Relaxed structures from a DFT study of N on As's site in In3AlAs4 (P-43m)

They can include metastable forms and reference structures, such as a clean host or a free molecule. Learned potentials proposed many of the starting structures, and made any amorphous part.

A periodic cell (Al6As23In18N), relaxed in r2SCAN+rVV10:
48
Lattice="-5.9727 -5.9727 5.9727 -5.9727 5.9727 5.9727 -5.9727 0 -11.9455" pbc="T T T"
As -7.306 -1.325 -10.522
In -8.946 -0.066 -8.899
As -7.339 1.429 -7.452
As -10.517 -1.516 -7.332
Al -11.934 -0.01 -5.963
Al -6.013 -0.05 -5.964
In -8.937 2.996 -6.028
In -9.173 -3.229 -5.806
Al -11.665 -5.691 -5.686
N -10.548 -4.578 -4.576
As -7.496 -1.529 -4.569
As -13.315 -1.509 -4.549
As -10.508 1.448 -4.539
As -4.57 1.417 -4.516
In -11.778 -3.22 -3.215
In -14.9 -0.057 -3.004
In -8.955 -0.012 -2.987
In -11.982 3.004 -2.966
In -2.949 0.034 -2.927
As -10.537 -1.532 -1.533
As -10.51 4.617 -1.499
As -4.538 -1.424 -1.422
As -13.434 1.429 -1.403
As -7.396 1.431 -1.43
As -16.493 -1.312 -1.329
Al -11.955 -0.051 -0.076
In -8.976 -3.016 -0.021
Al -5.961 0.016 0.035
In -8.945 3.042 -0.041
As -7.41 -1.453 1.42
As -13.437 -1.369 1.415
As -10.521 1.437 1.358
As -7.393 4.588 1.433
As -4.539 1.441 1.514
In -15.15 0.171 2.749
In -5.981 -3.01 2.988
In -11.985 -2.944 2.975
In -8.958 0.03 2.952
In -11.949 2.982 2.977
In -5.964 3.071 3.051
As -13.457 1.402 4.441
As -10.507 -1.419 4.524
As -7.388 1.436 4.545
As -7.303 -4.562 4.646
Al -11.958 0.029 5.921
In -8.965 -3.009 5.964
In -8.896 3.044 5.987
As -10.48 1.437 7.381

A periodic cell (Al6As23In18N, charge +2), relaxed in r2SCAN+rVV10:
48
Lattice="-5.9727 -5.9727 5.9727 -5.9727 5.9727 5.9727 -5.9727 0 -11.9455" pbc="T T T"
As -7.444 -1.366 -10.45
In -9.058 -0.11 -8.834
As -7.454 1.389 -7.391
As -10.566 -1.574 -7.261
In -9.107 -3.403 -5.984
Al -6.023 -0.066 -5.955
Al -11.918 -0.003 -5.919
In -8.883 3.006 -5.862
Al -12.049 -5.747 -5.746
As -7.534 -1.594 -4.639
As -4.582 1.373 -4.521
As -10.515 1.46 -4.522
In -8.902 -0.006 -3.067
In -6.016 -2.964 -3.002
In -14.912 0.122 -2.994
In -11.909 3.077 -2.988
In -3.019 0 -2.917
In -5.92 2.966 -2.928
In -12.211 -2.668 -2.641
As -13.249 1.441 -1.474
As -10.49 4.699 -1.545
As -10.386 -1.39 -1.388
As -4.588 -1.438 -1.425
As -7.417 1.435 -1.439
As -16.168 -0.845 -0.838
In -8.973 3.076 -0.095
In -8.956 -3.11 -0.007
Al -11.85 0.043 0.007
Al -6.028 -0.028 -0.005
N -16.187 0.635 0.636
As -7.453 -1.465 1.416
As -13.216 -1.436 1.435
As -10.473 1.524 1.422
As -7.423 4.633 1.416
As -4.537 1.352 1.461
In -15.057 0.008 2.568
In -6.256 2.768 2.753
In -6.026 -2.968 2.992
In -8.969 0.014 2.964
As -13.491 1.382 4.362
As -7.437 -4.494 4.592
As -10.514 -1.397 4.561
As -7.42 1.429 4.625
Al -11.992 0.054 5.88
In -9.029 -2.992 5.99
In -8.99 3.044 6.003
As -7.459 -1.428 7.406
As -10.566 1.461 7.388

A periodic cell (Al6As23In18N, charge -2), relaxed in r2SCAN+rVV10:
48
Lattice="-5.9727 -5.9727 5.9727 -5.9727 5.9727 5.9727 -5.9727 0 -11.9455" pbc="T T T"
As -7.291 -1.295 -10.567
In -8.923 0.007 -8.942
As -10.51 -1.442 -7.404
As -7.38 1.463 -7.414
Al -11.715 -5.735 -5.98
In -8.919 3.042 -5.958
In -9.238 -3.253 -5.947
Al -6.118 -0.084 -5.944
Al -11.937 -0.03 -5.941
N -10.624 -4.62 -4.988
As -13.163 -1.615 -4.475
As -7.594 -1.574 -4.542
As -4.666 1.45 -4.549
As -10.521 1.455 -4.534
In -11.47 -3.424 -3.124
In -14.773 -0.113 -3.009
In -3.042 0.041 -3.017
In -11.961 3.037 -2.978
In -6.046 -2.991 -2.929
In -9.035 -0.036 -2.937
As -7.423 1.449 -1.454
As -16.462 -1.401 -1.447
As -10.625 -1.433 -1.39
As -4.558 -1.411 -1.422
As -13.388 1.452 -1.414
As -10.543 4.623 -1.445
In -9.001 -3.001 -0.044
Al -5.985 0.032 0.001
In -8.982 3.044 -0.047
Al -11.991 0.025 0.063
As -7.424 -1.426 1.409
As -4.528 1.447 1.428
As -7.403 4.576 1.427
As -13.57 -1.217 1.542
As -10.52 1.493 1.45
In -15.394 0.498 2.857
In -5.961 -2.978 2.954
In -12.049 -2.868 2.96
In -8.966 0.024 2.987
In -5.963 3.01 2.994
As -7.391 -4.547 4.493
As -10.504 -1.427 4.564
As -13.397 1.365 4.57
As -7.385 1.433 4.562
In -8.885 -2.972 5.973
Al -11.889 0.058 6.006
In -8.892 3.064 5.99
As -10.384 1.43 7.445

A periodic cell (Al6As23In18N, charge -1, atomic moments summing to 0.5 μB), relaxed in r2SCAN+rVV10:
48
Lattice="-5.9727 -5.9727 5.9727 -5.9727 5.9727 5.9727 -5.9727 0 -11.9455" pbc="T T T"
As -7.32 -1.34 -10.535
In -8.935 -0.048 -8.909
As -7.341 1.45 -7.452
As -10.509 -1.491 -7.349
Al -6.026 -0.048 -5.975
In -8.938 2.996 -6.02
In -9.209 -3.232 -5.8
Al -11.67 -5.711 -5.72
N -10.558 -4.609 -4.612
As -7.5 -1.531 -4.589
As -10.523 1.442 -4.55
As -13.325 -1.496 -4.53
As -4.575 1.417 -4.542
In -11.74 -3.231 -3.245
In -5.996 -2.994 -2.998
In -14.894 -0.039 -2.986
In -8.972 -0.031 -3
In -2.964 0.031 -2.951
In -11.981 3.003 -2.969
As -10.562 -1.519 -1.517
As -10.511 4.61 -1.488
As -4.545 -1.433 -1.431
As -16.501 -1.334 -1.351
As -7.408 1.423 -1.447
As -13.422 1.451 -1.389
Al -11.959 -0.047 -0.06
In -8.977 -3.013 -0.04
Al -5.968 0.012 0.012
In -8.953 3.037 -0.047
As -13.433 -1.376 1.43
As -7.415 -1.449 1.413
As -10.524 1.441 1.368
As -7.394 4.572 1.426
As -4.535 1.428 1.479
In -15.174 0.177 2.735
In -11.98 -2.952 2.965
In -5.989 -3.002 2.997
In -8.968 0.025 2.956
In -5.949 3.047 3.028
As -13.454 1.379 4.448
As -10.513 -1.425 4.532
As -7.393 1.437 4.538
As -7.319 -4.581 4.629
Al -11.961 0.032 5.931
In -8.949 -3.003 5.963
Al -5.979 -0.018 5.977
In -8.911 3.03 5.994
As -10.493 1.435 7.4

A periodic cell (Al12As47In36N), relaxed in r2SCAN+rVV10:
96
Lattice="5.9727 11.9455 5.9727 5.9727 5.9727 -11.9455 -5.9727 11.9455 -5.9727" pbc="T T T"
Al 0.279 18.194 -17.636
In 2.756 18.078 -15.16
As 1.423 16.539 -13.44
In 2.975 14.96 -11.975
Al -0.007 17.904 -11.957
In 2.989 20.894 -11.969
Al 5.967 11.925 -11.948
As 4.601 10.44 -10.522
As 1.428 13.375 -10.504
As 7.399 13.359 -10.517
As -1.438 16.48 -10.514
As 4.536 16.493 -10.518
As 1.423 19.336 -10.529
As 7.399 19.319 -10.517
As 4.54 22.449 -10.528
As 7.396 25.326 -10.518
In 6.143 8.727 -9.188
In 3.027 11.908 -8.972
In 5.988 14.938 -8.968
In 2.966 17.912 -8.953
In -0.004 20.882 -8.961
In 5.967 20.89 -8.967
In 2.978 23.879 -8.97
In 8.949 23.888 -8.966
In 5.947 26.88 -8.961
In -0.039 14.921 -8.912
As 4.604 7.393 -7.471
As 7.389 10.416 -7.502
As 1.43 10.506 -7.409
As 4.559 13.368 -7.415
As 1.41 16.487 -7.377
As 7.413 16.498 -7.392
As 4.534 19.337 -7.398
As 1.42 22.45 -7.404
As 7.391 22.457 -7.404
As 4.535 25.307 -7.402
As -1.501 13.365 -7.34
As 10.613 19.327 -7.301
In 3.031 8.947 -6.009
Al -0.013 11.931 -5.979
Al 6.002 11.9 -6.036
In 2.983 14.91 -5.976
In 9.03 14.995 -5.963
Al 5.971 17.916 -5.967
In 2.954 20.873 -5.965
In 8.965 20.896 -5.998
Al 5.966 23.883 -5.966
Al -0.064 17.874 -5.943
In -3.216 14.7 -5.802
As 4.568 10.513 -4.562
N -4.58 13.334 -4.579
As 7.437 13.369 -4.598
As -1.53 16.389 -4.557
As 4.539 16.478 -4.552
As 10.621 16.593 -4.553
As 1.437 7.402 -4.542
As -1.499 10.568 -4.549
As 1.413 13.363 -4.549
As 1.373 19.342 -4.507
As 7.411 19.34 -4.548
As 4.528 22.444 -4.549
In -0.033 8.989 -2.998
In 2.991 11.94 -3.008
In -0.025 14.922 -2.983
In 5.978 14.9 -3.018
In -2.978 17.908 -2.978
In 2.974 17.906 -2.993
In 8.965 17.894 -2.988
In 5.971 20.891 -2.995
In 2.98 23.867 -2.978
In 2.971 5.934 -2.944
In 0.008 20.968 -2.914
As -1.521 13.337 -1.52
As 1.419 4.467 -1.37
As -1.433 7.396 -1.432
As 4.528 7.395 -1.413
As 1.426 10.521 -1.438
As 4.545 13.364 -1.439
As 1.416 16.476 -1.431
As 7.393 16.47 -1.441
As -1.42 19.349 -1.418
As 4.54 19.334 -1.434
As 1.417 22.565 -1.321
In 2.975 8.965 0.016
Al -0.042 11.943 -0.041
Al 5.976 11.943 -0.001
In 2.977 14.916 -0.004
In 8.947 14.917 0.003
Al 0.005 17.911 0.006
Al 5.977 17.909 -0.003
In 2.981 20.906 -0.023
As 4.552 10.525 1.441
As 7.392 13.366 1.441
As 4.538 16.483 1.422
In 3.035 11.959 3.036
In 5.943 14.922 2.996

A periodic cell (Al6As23In18N), relaxed in HSE06:
48
Lattice="-5.9727 -5.9727 5.9727 -5.9727 5.9727 5.9727 -5.9727 0 -11.9455" pbc="T T T"
As -7.303 -1.329 -10.512
In -8.949 -0.065 -8.903
As -7.345 1.424 -7.453
As -10.518 -1.514 -7.335
Al -11.938 -0.008 -5.966
Al -6.009 -0.044 -5.963
In -8.934 2.991 -6.023
In -9.178 -3.228 -5.807
Al -11.664 -5.689 -5.687
N -10.545 -4.579 -4.574
As -7.493 -1.527 -4.567
As -13.315 -1.508 -4.548
As -10.507 1.444 -4.539
As -4.563 1.421 -4.512
In -11.779 -3.224 -3.216
In -14.903 -0.06 -3.004
In -8.955 -0.015 -2.989
In -11.98 2.996 -2.963
In -2.948 0.026 -2.925
As -10.533 -1.531 -1.532
As -10.514 4.612 -1.498
As -4.539 -1.423 -1.419
As -13.439 1.425 -1.402
As -7.403 1.437 -1.436
As -16.486 -1.321 -1.329
Al -11.951 -0.045 -0.072
In -8.975 -3.012 -0.02
Al -5.968 0.019 0.03
In -8.947 3.041 -0.04
As -7.409 -1.454 1.423
As -13.436 -1.37 1.409
As -10.511 1.437 1.366
As -7.394 4.583 1.435
As -4.535 1.441 1.503
In -15.152 0.166 2.75
In -5.978 -3.01 2.988
In -11.984 -2.942 2.974
In -8.956 0.02 2.958
In -11.945 2.985 2.973
In -5.961 3.065 3.047
As -13.459 1.414 4.438
As -10.512 -1.419 4.529
As -7.392 1.442 4.543
As -7.309 -4.552 4.643
Al -11.964 0.031 5.922
In -8.964 -3.003 5.964
In -8.894 3.047 5.986
As -10.477 1.439 7.378

A periodic cell (Al6As23In18N, charge +2), relaxed in HSE06:
48
Lattice="-5.9727 -5.9727 5.9727 -5.9727 5.9727 5.9727 -5.9727 0 -11.9455" pbc="T T T"
As -7.441 -1.364 -10.455
In -9.052 -0.111 -8.838
As -7.459 1.388 -7.381
As -10.563 -1.575 -7.269
In -9.1 -3.397 -5.996
Al -6.021 -0.069 -5.952
Al -11.912 0 -5.922
In -8.882 3.007 -5.856
Al -12.03 -5.741 -5.739
As -7.537 -1.6 -4.638
As -4.576 1.378 -4.526
As -10.511 1.463 -4.517
In -8.901 -0.012 -3.068
In -6.018 -2.971 -3.005
In -14.906 0.126 -2.992
In -11.913 3.076 -2.99
In -3.021 0.005 -2.916
In -5.921 2.959 -2.929
In -12.245 -2.641 -2.612
As -13.248 1.44 -1.478
As -10.49 4.69 -1.542
As -10.386 -1.389 -1.387
As -4.59 -1.44 -1.43
As -7.423 1.432 -1.44
As -16.139 -0.825 -0.818
In -8.973 3.072 -0.094
In -8.952 -3.105 -0.01
Al -11.854 0.041 0.007
Al -6.028 -0.028 -0.005
N -16.174 0.653 0.653
As -7.457 -1.461 1.419
As -13.216 -1.443 1.435
As -10.474 1.521 1.418
As -7.431 4.638 1.413
As -4.53 1.349 1.457
In -15.053 -0.009 2.576
In -6.293 2.734 2.718
In -6.025 -2.97 2.989
In -8.972 0.018 2.964
As -13.498 1.378 4.359
As -7.429 -4.495 4.594
As -10.512 -1.401 4.554
As -7.429 1.429 4.628
Al -11.991 0.053 5.876
In -9.025 -2.99 5.987
In -8.995 3.048 6.005
As -7.46 -1.422 7.404
As -10.563 1.457 7.39

A periodic cell (Al6As23In18N, charge -2), relaxed in HSE06:
48
Lattice="-5.9727 -5.9727 5.9727 -5.9727 5.9727 5.9727 -5.9727 0 -11.9455" pbc="T T T"
As -7.294 -1.299 -10.571
In -8.918 0.002 -8.938
As -10.51 -1.444 -7.403
As -7.378 1.467 -7.416
Al -11.712 -5.731 -5.979
In -8.915 3.045 -5.958
In -9.241 -3.256 -5.943
Al -6.119 -0.084 -5.948
Al -11.94 -0.03 -5.939
N -10.619 -4.619 -4.992
As -4.666 1.454 -4.554
As -13.167 -1.612 -4.469
As -7.591 -1.579 -4.54
As -10.518 1.461 -4.535
In -11.467 -3.427 -3.123
In -14.774 -0.109 -3.007
In -3.044 0.043 -3.021
In -11.969 3.034 -2.978
In -6.043 -2.989 -2.927
In -9.031 -0.038 -2.944
As -16.459 -1.404 -1.45
As -7.426 1.453 -1.454
As -10.619 -1.432 -1.399
As -4.553 -1.408 -1.421
As -13.391 1.451 -1.409
As -10.545 4.614 -1.445
In -9.003 -2.998 -0.048
Al -5.983 0.037 0.004
In -8.984 3.041 -0.039
Al -11.991 0.016 0.061
As -7.425 -1.427 1.408
As -4.517 1.449 1.432
As -7.403 4.576 1.429
As -13.571 -1.22 1.548
As -10.525 1.491 1.451
In -15.395 0.493 2.859
In -5.964 -2.977 2.955
In -12.047 -2.868 2.96
In -8.966 0.024 2.985
In -5.962 3.009 2.992
As -7.397 -4.549 4.491
As -10.504 -1.426 4.561
As -13.397 1.37 4.57
As -7.388 1.435 4.559
In -8.882 -2.967 5.973
Al -11.89 0.061 6.004
In -8.895 3.061 5.992
As -10.388 1.432 7.45

A periodic cell (Al6As23In18N, charge -1, net moment 1 μB), relaxed in HSE06:
48
Lattice="-5.9727 -5.9727 5.9727 -5.9727 5.9727 5.9727 -5.9727 0 -11.9455" pbc="T T T"
As -7.321 -1.349 -10.526
In -8.942 -0.051 -8.912
As -7.348 1.442 -7.455
As -10.504 -1.495 -7.347
Al -6.014 -0.04 -5.976
In -8.932 2.99 -6.015
In -9.209 -3.238 -5.79
Al -11.682 -5.717 -5.727
N -10.569 -4.617 -4.62
As -7.492 -1.521 -4.591
As -13.322 -1.495 -4.531
As -10.517 1.439 -4.547
As -4.563 1.424 -4.534
In -11.736 -3.237 -3.245
In -5.999 -2.99 -3
In -14.896 -0.044 -2.988
In -8.971 -0.038 -3
In -2.964 0.019 -2.951
In -11.977 2.996 -2.965
As -10.56 -1.512 -1.512
As -7.416 1.429 -1.45
As -10.51 4.606 -1.491
As -4.551 -1.431 -1.429
As -16.494 -1.347 -1.352
As -13.43 1.446 -1.393
Al -11.958 -0.038 -0.054
In -8.976 -3.009 -0.045
Al -5.975 0.017 0.012
In -8.959 3.035 -0.046
As -7.416 -1.453 1.414
As -13.433 -1.376 1.428
As -10.518 1.442 1.381
As -7.395 4.567 1.425
As -4.533 1.434 1.473
In -15.178 0.185 2.73
In -11.981 -2.951 2.965
In -5.981 -2.996 2.997
In -8.965 0.016 2.957
In -5.953 3.043 3.027
As -10.516 -1.425 4.531
As -13.451 1.388 4.451
As -7.398 1.438 4.538
As -7.33 -4.565 4.617
Al -11.96 0.035 5.934
In -8.949 -2.994 5.963
Al -5.975 -0.016 5.975
In -8.911 3.035 5.988
As -10.486 1.441 7.399

A periodic cell (Al6As23In18N), relaxed in DD-RSH-CAM:
48
Lattice="-5.9727 -5.9727 5.9727 -5.9727 5.9727 5.9727 -5.9727 0 -11.9455" pbc="T T T"
As -7.298 -1.323 -10.517
In -8.948 -0.067 -8.901
As -7.34 1.423 -7.451
As -10.519 -1.514 -7.33
Al -11.937 -0.008 -5.966
Al -6.01 -0.046 -5.963
In -8.934 2.992 -6.025
In -9.181 -3.233 -5.803
Al -11.66 -5.685 -5.683
N -10.544 -4.578 -4.573
As -7.494 -1.527 -4.572
As -13.311 -1.507 -4.55
As -10.509 1.444 -4.542
As -4.567 1.417 -4.515
In -11.775 -3.228 -3.219
In -14.903 -0.062 -3.004
In -8.955 -0.016 -2.989
In -11.982 2.997 -2.962
In -2.948 0.027 -2.924
As -10.538 -1.531 -1.533
As -10.515 4.617 -1.497
As -4.542 -1.421 -1.416
As -13.439 1.423 -1.399
As -7.4 1.434 -1.432
As -16.492 -1.315 -1.324
Al -11.952 -0.046 -0.075
In -8.976 -3.013 -0.021
Al -5.967 0.02 0.031
In -8.947 3.043 -0.041
As -7.407 -1.452 1.42
As -13.435 -1.365 1.408
As -10.515 1.434 1.36
As -7.391 4.587 1.432
As -4.537 1.439 1.504
In -15.155 0.171 2.745
In -5.978 -3.011 2.988
In -11.985 -2.941 2.974
In -8.957 0.021 2.957
In -11.945 2.985 2.972
In -5.961 3.067 3.048
As -13.458 1.41 4.438
As -10.514 -1.416 4.531
As -7.389 1.439 4.546
As -7.304 -4.557 4.648
Al -11.965 0.033 5.921
In -8.964 -3.004 5.964
In -8.893 3.048 5.987
As -10.479 1.435 7.375

A periodic cell (Al6As23In18N, charge +2), relaxed in DD-RSH-CAM:
48
Lattice="-5.9727 -5.9727 5.9727 -5.9727 5.9727 5.9727 -5.9727 0 -11.9455" pbc="T T T"
As -7.44 -1.361 -10.456
In -9.056 -0.115 -8.833
As -7.452 1.382 -7.385
As -10.566 -1.578 -7.259
In -9.108 -3.405 -5.988
Al -6.023 -0.071 -5.951
Al -11.911 -0.001 -5.92
In -8.884 3.005 -5.865
Al -12.035 -5.738 -5.737
As -7.538 -1.602 -4.646
As -4.581 1.373 -4.527
As -10.515 1.462 -4.519
In -8.899 -0.012 -3.07
In -6.02 -2.97 -3.005
In -14.911 0.117 -2.995
In -11.913 3.077 -2.987
In -3.019 0.005 -2.915
In -5.923 2.96 -2.929
In -12.228 -2.655 -2.626
As -13.251 1.436 -1.474
As -10.491 4.701 -1.542
As -10.384 -1.387 -1.385
As -4.593 -1.437 -1.427
As -7.422 1.429 -1.435
As -16.146 -0.824 -0.817
In -8.972 3.078 -0.095
In -8.952 -3.109 -0.009
Al -11.853 0.041 0.006
Al -6.027 -0.026 -0.003
N -16.182 0.65 0.651
As -7.456 -1.459 1.414
As -13.218 -1.439 1.432
As -10.475 1.521 1.414
As -7.423 4.643 1.413
As -4.532 1.347 1.461
In -15.061 0 2.568
In -6.271 2.756 2.739
In -6.023 -2.968 2.988
In -8.97 0.02 2.965
As -13.5 1.373 4.357
As -7.426 -4.495 4.595
As -10.514 -1.396 4.557
As -7.421 1.43 4.633
Al -11.994 0.055 5.873
In -9.027 -2.991 5.988
In -8.994 3.049 6.005
As -7.454 -1.425 7.399
As -10.567 1.453 7.385

A periodic cell (Al6As23In18N, charge -2), relaxed in DD-RSH-CAM:
48
Lattice="-5.9727 -5.9727 5.9727 -5.9727 5.9727 5.9727 -5.9727 0 -11.9455" pbc="T T T"
As -7.289 -1.294 -10.575
In -8.916 0.003 -8.938
As -10.508 -1.442 -7.399
As -7.371 1.472 -7.416
Al -11.708 -5.727 -5.97
Al -6.121 -0.085 -5.951
In -8.914 3.047 -5.958
In -9.246 -3.261 -5.934
Al -11.938 -0.032 -5.939
N -10.62 -4.62 -4.979
As -4.672 1.451 -4.559
As -13.164 -1.609 -4.47
As -7.59 -1.578 -4.547
As -10.52 1.459 -4.539
In -11.471 -3.421 -3.131
In -14.773 -0.11 -3.003
In -3.045 0.045 -3.021
In -11.967 3.036 -2.978
In -6.048 -2.991 -2.927
In -9.034 -0.043 -2.944
As -7.424 1.448 -1.454
As -16.465 -1.398 -1.444
As -10.632 -1.433 -1.399
As -4.558 -1.407 -1.419
As -13.388 1.454 -1.404
As -10.543 4.622 -1.446
In -9.005 -3 -0.052
Al -5.984 0.037 0.003
In -8.982 3.042 -0.042
Al -11.993 0.017 0.062
As -7.423 -1.426 1.403
As -4.519 1.446 1.429
As -10.528 1.49 1.447
As -7.4 4.579 1.426
As -13.569 -1.217 1.548
In -15.388 0.489 2.852
In -5.964 -2.977 2.957
In -12.047 -2.868 2.959
In -8.966 0.024 2.984
In -5.962 3.01 2.993
As -7.391 -4.557 4.496
As -10.506 -1.424 4.564
As -13.399 1.358 4.568
As -7.385 1.431 4.563
In -8.88 -2.968 5.972
Al -11.889 0.06 6.005
In -8.894 3.062 5.993
As -10.389 1.428 7.449

A periodic cell (Al6As23In18N, charge -1, net moment 1 μB), relaxed in DD-RSH-CAM:
48
Lattice="-5.9727 -5.9727 5.9727 -5.9727 5.9727 5.9727 -5.9727 0 -11.9455" pbc="T T T"
As -7.317 -1.344 -10.532
In -8.94 -0.054 -8.911
As -7.342 1.443 -7.454
As -10.504 -1.496 -7.341
Al -11.946 -0.018 -5.969
Al -6.014 -0.04 -5.977
In -8.932 2.992 -6.017
In -9.212 -3.243 -5.784
Al -11.679 -5.714 -5.723
N -10.57 -4.616 -4.619
As -7.49 -1.52 -4.599
As -13.317 -1.495 -4.531
As -10.519 1.438 -4.549
As -4.567 1.421 -4.537
In -11.731 -3.24 -3.247
In -6.001 -2.991 -3.001
In -14.894 -0.046 -2.986
In -8.971 -0.041 -3
In -11.978 2.998 -2.965
In -2.964 0.02 -2.95
As -10.568 -1.512 -1.512
As -10.509 4.612 -1.492
As -4.555 -1.429 -1.426
As -13.429 1.447 -1.389
As -7.413 1.425 -1.448
As -16.5 -1.341 -1.347
Al -11.961 -0.039 -0.055
In -8.977 -3.01 -0.046
Al -5.974 0.017 0.013
In -8.959 3.036 -0.047
As -7.413 -1.451 1.41
As -13.433 -1.37 1.429
As -10.522 1.44 1.375
As -7.392 4.57 1.423
As -4.534 1.431 1.473
In -15.182 0.192 2.726
In -5.981 -2.997 2.998
In -11.982 -2.95 2.965
In -8.965 0.017 2.956
In -5.953 3.044 3.028
As -10.517 -1.422 4.534
As -13.451 1.381 4.45
As -7.394 1.434 4.541
As -7.325 -4.572 4.622
Al -11.96 0.036 5.934
In -8.948 -2.996 5.963
In -8.911 3.034 5.989
As -10.487 1.436 7.397
